Relaxed structures: Pm-3m SrZrO3(100) on F-43m HfPdSn(100)

5 cells of SrZrO3(100) on 4 of HfPdSn(100), with [02-1] along [01-1]; the film is strained by −3.7% and −3.7% in the plane and +2.1% along its normal. The learned potential PET-MAD placed the film on the substrate, for up to three pairs of terminations. DFT then relaxed up to 6 Å on each side of the interface, with the rest of the substrate held and the rest of the film rigid, and the same atoms of each slab alone.

The strained slab of Pm-3m SrZrO3(100) alone (75 O, 25 Sr and 25 Zr atoms), relaxed in r2SCAN+rVV10:
125
Lattice="0 8.911 0 -8.911 0 0 0 0 33.6" pbc="T T F"
O -6.906 7.691 7.003
O -5.184 4.235 7.057
O -3.404 0.509 7.262
Zr -5.216 8.592 7.64
Zr -1.65 1.473 7.679
O -8.742 2.473 7.737
Zr -6.87 3.354 7.725
Zr -3.458 5.052 7.729
Zr -8.609 6.896 7.742
O -1.587 5.976 7.778
O -6.065 1.504 7.858
O -2.561 3.256 7.873
O -0.643 8.663 7.859
O -4.33 6.833 8.133
O -7.788 5.103 8.172
Sr -7.835 0.768 9.62
Sr -4.267 2.302 9.595
Sr -0.764 4.16 9.643
Sr -2.45 7.718 9.592
O -1.875 1.341 9.686
O -6.561 3.346 9.739
O -3.666 4.804 9.735
O -8.339 7.204 9.729
O -5.297 8.699 9.724
Sr -6.026 5.958 9.841
O -1.557 6.022 11.203
O -8.772 2.372 11.29
O -3.645 1.13 11.823
Zr -1.635 1.552 11.812
Zr -6.969 3.285 11.82
Zr -3.338 5.124 11.807
Zr -8.709 6.865 11.794
Zr -5.175 8.668 11.829
O -8.133 4.915 11.914
O -3.862 7.107 11.853
O -6.713 7.323 11.931
O -6.464 1.324 11.974
O -2.212 3.492 12.032
O -5.234 4.367 11.97
O -0.79 8.629 12.016
Sr -7.832 0.641 13.929
O -1.594 1.532 13.929
Sr -4.267 2.423 13.929
O -6.94 3.314 13.929
Sr -0.703 4.205 13.929
O -3.376 5.097 13.929
Sr -6.049 5.988 13.929
O -8.723 6.879 13.929
Sr -2.485 7.77 13.929
O -5.158 8.661 13.929
O -3.376 0.641 16.042
O -6.049 1.532 16.042
Zr -1.594 1.532 16.042
O -8.723 2.423 16.042
Zr -6.94 3.314 16.042
O -2.485 3.314 16.042
O -5.158 4.205 16.042
O -7.832 5.097 16.042
Zr -3.376 5.097 16.042
O -1.594 5.988 16.042
Zr -8.723 6.879 16.042
O -4.267 6.879 16.042
O -6.94 7.77 16.042
Zr -5.158 8.661 16.042
O -0.703 8.661 16.042
Sr -7.832 0.641 18.154
O -1.594 1.532 18.154
Sr -4.267 2.423 18.154
O -6.94 3.314 18.154
Sr -0.703 4.205 18.154
O -3.376 5.097 18.154
Sr -6.049 5.988 18.154
O -8.723 6.879 18.154
Sr -2.485 7.77 18.154
O -5.158 8.661 18.154
O -3.376 0.641 20.267
O -6.049 1.532 20.267
Zr -1.594 1.532 20.267
O -8.723 2.423 20.267
Zr -6.94 3.314 20.267
O -2.485 3.314 20.267
O -5.158 4.205 20.267
O -7.832 5.097 20.267
Zr -3.376 5.097 20.267
O -1.594 5.988 20.267
Zr -8.723 6.879 20.267
O -4.267 6.879 20.267
O -6.94 7.77 20.267
Zr -5.158 8.661 20.267
O -0.703 8.661 20.267
Sr -7.829 0.642 22.321
Sr -4.264 2.424 22.321
Sr -0.7 4.206 22.321
Sr -6.046 5.988 22.321
Sr -2.482 7.771 22.321
O -1.594 1.529 22.364
O -6.941 3.311 22.364
O -3.377 5.094 22.364
O -8.723 6.876 22.364
O -5.159 8.658 22.364
O -3.386 0.633 24.471
O -6.089 1.512 24.455
Zr -1.599 1.529 24.518
O -8.733 2.416 24.471
Zr -6.946 3.312 24.518
O -2.524 3.294 24.455
O -5.168 4.198 24.471
O -7.871 5.076 24.455
Zr -3.382 5.094 24.518
O -1.604 5.98 24.471
Zr -8.728 6.876 24.518
O -4.306 6.859 24.455
O -6.951 7.762 24.471
O -0.742 8.641 24.455
Zr -5.164 8.658 24.518
Sr -7.83 0.65 26.353
Sr -4.266 2.432 26.353
Sr -0.701 4.214 26.353
Sr -6.048 5.996 26.353
Sr -2.483 7.779 26.353
O -1.601 1.518 26.594
O -6.947 3.3 26.594
O -3.383 5.082 26.594
O -8.729 6.865 26.594
O -5.165 8.647 26.594

The interface (28 Hf, 75 O, 28 Pd, 28 Sn, 25 Sr and 25 Zr atoms), relaxed in r2SCAN+rVV10:
209
Lattice="0 8.911 0 -8.911 0 0 0 0 57.6" pbc="T T F"
Pd -2.224 4.452 7.289
Pd -6.68 8.907 7.289
Sn -2.226 2.048 8.435
Sn -6.682 2.405 8.433
Sn -6.682 6.503 8.435
Sn -2.226 6.86 8.433
Hf -4.443 0.002 8.661
Hf -0.012 0.003 8.659
Hf -8.899 4.457 8.661
Hf -4.468 4.459 8.659
Pd -8.91 2.229 10.177
Pd -4.455 2.228 10.178
Pd -4.454 6.684 10.177
Pd 0 6.684 10.178
Sn -8.909 0 11.742
Sn -4.458 0.001 11.744
Hf -6.682 2.232 11.724
Hf -2.227 2.225 11.724
Sn -4.453 4.456 11.742
Sn -0.002 4.456 11.744
Hf -6.682 6.68 11.724
Hf -2.227 6.688 11.724
Pd -6.683 0 13.3
Pd -2.228 0 13.3
Pd -6.683 4.455 13.3
Pd -2.228 4.455 13.3
Hf -4.455 0 14.875
Hf 0 0 14.875
Sn -6.683 2.228 14.875
Sn -2.228 2.228 14.875
Hf -4.455 4.455 14.875
Hf 0 4.455 14.875
Sn -6.683 6.683 14.875
Sn -2.228 6.683 14.875
Pd -4.455 2.228 16.45
Pd 0 2.228 16.45
Pd -4.455 6.683 16.45
Pd 0 6.683 16.45
Sn -4.455 0 18.026
Sn 0 0 18.026
Hf -6.683 2.228 18.026
Hf -2.228 2.228 18.026
Sn -4.455 4.455 18.026
Sn 0 4.455 18.026
Hf -6.683 6.683 18.026
Hf -2.228 6.683 18.026
Pd -6.683 0 19.601
Pd -2.228 0 19.601
Pd -6.683 4.455 19.601
Pd -2.228 4.455 19.601
Hf -4.455 0 21.176
Hf 0 0 21.176
Sn -6.683 2.228 21.176
Sn -2.228 2.228 21.176
Hf -4.455 4.455 21.176
Hf 0 4.455 21.176
Sn -6.683 6.683 21.176
Sn -2.228 6.683 21.176
Pd -4.455 2.228 22.751
Pd 0 2.228 22.751
Pd -4.455 6.683 22.751
Pd 0 6.683 22.751
Hf -6.672 2.246 24.331
Hf -2.236 2.262 24.348
Sn -0.002 4.45 24.34
Hf -6.677 6.639 24.329
Hf -2.241 6.667 24.345
Sn -4.447 8.908 24.273
Sn -0.001 8.91 24.273
Sn -4.459 4.456 24.385
Pd -2.217 0.022 25.839
Pd -6.681 8.891 25.791
Pd -6.696 4.429 25.944
Pd -2.225 4.453 25.938
Hf -8.903 0.038 27.313
Hf -4.436 0.039 27.342
Hf -0.05 4.519 27.443
Sn -6.48 2.125 27.517
Sn -6.9 6.724 27.522
Sn -2.163 6.73 27.593
Sn -2.272 2.197 27.659
Hf -4.442 4.422 27.787
Pd -8.712 2.302 28.875
Pd -4.626 6.987 28.906
O -4.584 4.255 29.689
Sr -6.683 5.338 30.739
Sr -4.726 2.048 30.825
O -7.868 2.965 30.971
Sr -2.572 7.362 30.973
O -1.789 0.724 31.111
Sr -1.259 3.72 31.087
O -0.081 6.38 31.08
Sr -8.299 0.02 31.169
O -5.112 7.337 31.197
O -6.342 0.971 32.469
O -2.292 5.482 32.534
O -3.002 2.793 32.619
O -5.681 3.886 32.604
Zr -7.399 2.721 32.975
Zr -2.041 0.992 33.082
Zr -0.319 6.249 33.082
Zr -5.524 8.007 33.062
O -7.434 7.225 33.249
O -0.056 1.47 33.303
O -8.707 4.292 33.311
Zr -3.892 4.566 33.278
O -3.846 0.136 33.439
O -1.365 7.95 33.355
O -4.719 6.29 33.919
O -7.156 2.756 35.144
O -3.606 4.157 35.191
Sr -8.278 8.91 35.221
O -2.042 1.124 35.258
Sr -6.639 5.489 35.278
O -0.302 6.216 35.252
Sr -2.897 7.364 35.262
O -5.789 8.329 35.257
Sr -4.705 1.729 35.374
Sr -1.064 3.562 35.393
O -3.807 0.065 37.339
O -6.48 0.956 37.339
Zr -2.025 0.956 37.339
O -0.242 1.847 37.339
Zr -7.371 2.738 37.339
O -2.916 2.738 37.339
O -5.589 3.629 37.339
O -8.262 4.52 37.339
Zr -3.807 4.52 37.339
O -2.025 5.411 37.339
O -4.698 6.302 37.339
Zr -0.242 6.302 37.339
O -7.371 7.193 37.339
Zr -5.589 8.084 37.339
O -1.133 8.084 37.339
Sr -8.262 0.065 39.452
O -2.025 0.956 39.452
Sr -4.698 1.847 39.452
O -7.371 2.738 39.452
Sr -1.133 3.629 39.452
O -3.807 4.52 39.452
Sr -6.48 5.411 39.452
O -0.242 6.302 39.452
Sr -2.916 7.193 39.452
O -5.589 8.084 39.452
O -3.807 0.065 41.564
O -6.48 0.956 41.564
Zr -2.025 0.956 41.564
O -0.242 1.847 41.564
Zr -7.371 2.738 41.564
O -2.916 2.738 41.564
O -5.589 3.629 41.564
O -8.262 4.52 41.564
Zr -3.807 4.52 41.564
O -2.025 5.411 41.564
O -4.698 6.302 41.564
Zr -0.242 6.302 41.564
O -7.371 7.193 41.564
Zr -5.589 8.084 41.564
O -1.133 8.084 41.564
Sr -8.262 0.065 43.677
O -2.025 0.956 43.677
Sr -4.698 1.847 43.677
O -7.371 2.738 43.677
Sr -1.133 3.629 43.677
O -3.807 4.52 43.677
Sr -6.48 5.411 43.677
O -0.242 6.302 43.677
Sr -2.916 7.193 43.677
O -5.589 8.084 43.677
O -6.459 0.959 45.566
O -2.895 2.741 45.566
O -8.242 4.523 45.566
O -4.677 6.306 45.566
O -1.113 8.088 45.566
Zr -2.022 0.956 45.791
Zr -7.369 2.738 45.791
Zr -3.805 4.52 45.791
Zr -0.24 6.302 45.791
Zr -5.587 8.084 45.791
O -3.787 0.036 46.011
O -0.223 1.818 46.011
O -5.57 3.6 46.011
O -2.005 5.383 46.011
O -7.352 7.165 46.011
Sr -8.272 0.07 47.939
O -2.02 0.96 47.912
Sr -4.708 1.852 47.939
O -7.366 2.742 47.912
Sr -1.143 3.634 47.939
O -3.802 4.524 47.912
Sr -6.49 5.416 47.939
O -0.237 6.306 47.912
Sr -2.925 7.199 47.939
O -5.584 8.088 47.912
O -6.487 0.956 49.628
O -2.923 2.738 49.628
O -8.269 4.52 49.628
O -4.705 6.303 49.628
O -1.141 8.085 49.628
Zr -2.03 0.958 49.958
Zr -7.376 2.741 49.958
Zr -3.812 4.523 49.958
Zr -0.248 6.305 49.958
Zr -5.594 8.087 49.958
O -3.81 0.063 50.344
O -0.246 1.845 50.344
O -5.592 3.627 50.344
O -2.028 5.409 50.344
O -7.375 7.192 50.344

The strained slab of Pm-3m SrZrO3(100) alone (75 O, 25 Sr and 25 Zr atoms), relaxed in r2SCAN+rVV10:
125
Lattice="0 8.911 0 -8.911 0 0 0 0 33.6" pbc="T T F"
O -1.994 0.574 7.143
O -7.723 3.149 7.131
Sr -1.167 3.787 7.231
O -3.765 4.705 7.161
O -0.322 6.294 7.209
O -5.442 7.637 7.166
Sr -6.372 5.324 7.295
Sr -2.95 7.137 7.274
Sr -8.397 8.899 7.272
Sr -4.496 1.796 7.364
O -6.479 0.983 8.441
O -2.761 2.673 8.836
Zr -7.351 2.714 9.103
Zr -2.023 0.847 9.223
O -5.38 3.295 9.198
Zr -3.735 4.463 9.235
Zr -5.667 8.104 9.152
O -0.118 1.553 9.321
Zr -0.222 6.271 9.272
O -7.662 7.687 9.326
O -4.027 0.339 9.381
O -7.727 4.763 9.372
O -1.746 4.931 9.403
O -1.686 7.734 9.38
O -4.709 6.264 9.482
O -7.319 2.626 11.302
O -5.703 8.158 11.338
O -2.05 0.992 11.351
Sr -4.706 1.813 11.418
O -3.755 4.348 11.355
Sr -6.475 5.37 11.42
O -0.204 6.277 11.389
Sr -2.985 7.186 11.402
Sr -8.266 0.042 11.46
Sr -1.145 3.581 11.461
O -3.815 0.029 13.461
O -6.489 0.92 13.461
Zr -2.033 0.92 13.461
O -0.251 1.811 13.461
Zr -7.38 2.702 13.461
O -2.924 2.702 13.461
O -5.597 3.593 13.461
O -8.271 4.484 13.461
Zr -3.815 4.484 13.461
O -2.033 5.375 13.461
O -4.706 6.266 13.461
Zr -0.251 6.266 13.461
O -7.38 7.157 13.461
Zr -5.597 8.049 13.461
O -1.142 8.049 13.461
Sr -8.271 0.029 15.574
O -2.033 0.92 15.574
Sr -4.706 1.811 15.574
O -7.38 2.702 15.574
Sr -1.142 3.593 15.574
O -3.815 4.484 15.574
Sr -6.489 5.375 15.574
O -0.251 6.266 15.574
Sr -2.924 7.157 15.574
O -5.597 8.049 15.574
O -3.815 0.029 17.686
O -6.489 0.92 17.686
Zr -2.033 0.92 17.686
O -0.251 1.811 17.686
Zr -7.38 2.702 17.686
O -2.924 2.702 17.686
O -5.597 3.593 17.686
O -8.271 4.484 17.686
Zr -3.815 4.484 17.686
O -2.033 5.375 17.686
O -4.706 6.266 17.686
Zr -0.251 6.266 17.686
O -7.38 7.157 17.686
Zr -5.597 8.049 17.686
O -1.142 8.049 17.686
Sr -8.271 0.029 19.799
O -2.033 0.92 19.799
Sr -4.706 1.811 19.799
O -7.38 2.702 19.799
Sr -1.142 3.593 19.799
O -3.815 4.484 19.799
Sr -6.489 5.375 19.799
O -0.251 6.266 19.799
Sr -2.924 7.157 19.799
O -5.597 8.049 19.799
O -6.468 0.923 21.688
O -2.903 2.705 21.688
O -8.25 4.488 21.688
O -4.686 6.27 21.688
O -1.121 8.052 21.688
Zr -2.031 0.92 21.913
Zr -7.378 2.702 21.913
Zr -3.813 4.484 21.913
Zr -0.249 6.266 21.913
Zr -5.595 8.049 21.913
O -3.796 0 22.133
O -0.231 1.782 22.133
O -5.578 3.565 22.133
O -2.014 5.347 22.133
O -7.36 7.129 22.133
O -2.028 0.924 24.034
O -7.375 2.706 24.034
O -3.81 4.488 24.034
O -0.246 6.27 24.034
O -5.592 8.053 24.034
Sr -8.28 0.034 24.061
Sr -4.716 1.816 24.061
Sr -1.152 3.598 24.061
Sr -6.498 5.381 24.061
Sr -2.934 7.163 24.061
O -6.496 0.92 25.75
O -2.931 2.702 25.75
O -8.278 4.484 25.75
O -4.713 6.267 25.75
O -1.149 8.049 25.75
Zr -2.038 0.923 26.08
Zr -7.385 2.705 26.08
Zr -3.821 4.487 26.08
Zr -0.256 6.269 26.08
Zr -5.603 8.051 26.08
O -3.819 0.027 26.466
O -0.254 1.809 26.466
O -5.601 3.591 26.466
O -2.036 5.374 26.466
O -7.383 7.156 26.466
